Relaxed structures: Pm-3m TbHg(110) on Fm-3m ScSe(100)

3 cells of TbHg(110) on 4 of ScSe(100), with [1-10] along [001]; the film is strained by +4.4% and −1.6% in the plane and −0.3% along its normal. The learned potential PET-MAD placed the film on the substrate, for up to three pairs of terminations. DFT then relaxed up to 6 Å on each side of the interface, with the rest of the substrate held and the rest of the film rigid, and the same atoms of each slab alone.

The interface (15 Hg, 20 Sc, 20 Se and 15 Tb atoms), relaxed in r2SCAN+rVV10:
70
Lattice="3.8564 3.8564 0 -7.7129 7.7129 0 0 0 38.4" pbc="T T F"
Se -1.93 5.774 7.139
Se 1.927 5.774 7.139
Se -5.786 9.631 7.139
Se -1.93 9.631 7.139
Sc -0.002 3.846 7.496
Sc -3.858 7.703 7.496
Sc -0.002 7.703 7.496
Sc -3.858 11.559 7.496
Sc -1.929 5.774 9.922
Sc 1.928 5.774 9.922
Sc -5.785 9.631 9.922
Sc -1.929 9.631 9.922
Se -0.003 3.847 10.063
Se -3.859 7.703 10.063
Se -0.003 7.703 10.063
Se -3.859 11.56 10.063
Sc 0 0 12.712
Se -1.928 1.928 12.712
Se 1.928 1.928 12.712
Sc -3.856 3.856 12.712
Sc 0 3.856 12.712
Se -5.785 5.785 12.712
Se -1.928 5.785 12.712
Sc -3.856 7.713 12.712
Se 3.835 3.84 15.383
Se 0.016 3.87 15.382
Se -3.851 7.717 15.416
Se -0.016 7.69 15.382
Sc 1.88 1.925 15.517
Sc -1.931 5.735 15.517
Sc -5.779 5.789 15.488
Sc -1.904 1.95 15.581
Sc 0.11 3.966 18.02
Sc -0.169 7.623 18.023
Sc -3.945 11.401 18.023
Se -5.661 5.908 18.14
Sc -3.705 7.862 18.103
Se 1.793 1.841 18.235
Se -2.015 5.648 18.234
Se -1.821 2.035 18.412
Tb 0.27 1.602 20.845
Tb -2.258 4.124 20.844
Tb -5.063 6.505 20.897
Hg -1.609 7.316 20.998
Hg -4.255 9.976 20.999
Hg 0.813 4.675 21.068
Hg -1.044 2.817 23.491
Tb 2.158 3.44 23.541
Hg -3.668 5.313 23.466
Tb -0.424 6.021 23.54
Hg -6.26 7.905 23.465
Tb -3.057 8.519 23.485
Tb 0.217 1.506 26.064
Tb -2.354 4.077 26.064
Hg 0.86 4.72 26.064
Tb -4.925 6.648 26.064
Hg -1.711 7.291 26.064
Hg -4.282 9.862 26.064
Hg -1.075 2.8 28.666
Tb 2.144 3.43 28.669
Hg -3.646 5.371 28.666
Tb -0.427 6.001 28.669
Hg -6.217 7.942 28.666
Tb -2.998 8.572 28.669
Tb 0.214 1.51 31.208
Tb -2.357 4.081 31.208
Tb -4.928 6.652 31.208
Hg 0.855 4.726 31.291
Hg -1.716 7.297 31.291
Hg -4.287 9.868 31.291

The strained slab of Pm-3m TbHg(110) alone (15 Hg and 15 Tb atoms), relaxed in r2SCAN+rVV10:
30
Lattice="3.8564 3.8564 0 -7.7129 7.7129 0 0 0 24" pbc="T T F"
Tb 0.178 1.47 6.917
Tb -2.393 4.041 6.917
Hg 0.822 4.684 6.902
Tb -4.964 6.612 6.917
Hg -1.749 7.255 6.902
Hg -4.32 9.825 6.902
Hg -1.107 2.756 9.411
Hg -3.678 5.327 9.411
Hg -6.249 7.898 9.411
Tb 2.108 3.397 9.451
Tb -0.463 5.968 9.451
Tb -3.034 8.539 9.451
Tb 0.178 1.468 12
Tb -2.392 4.039 12
Hg 0.821 4.682 12
Tb -4.963 6.61 12
Hg -1.75 7.253 12
Hg -4.321 9.824 12
Hg -1.113 2.762 14.601
Tb 2.105 3.392 14.605
Hg -3.684 5.333 14.601
Tb -0.466 5.963 14.605
Hg -6.255 7.904 14.601
Tb -3.037 8.534 14.605
Tb 0.175 1.472 17.144
Tb -2.396 4.043 17.144
Tb -4.967 6.614 17.144
Hg 0.816 4.688 17.227
Hg -1.755 7.259 17.227
Hg -4.326 9.83 17.227
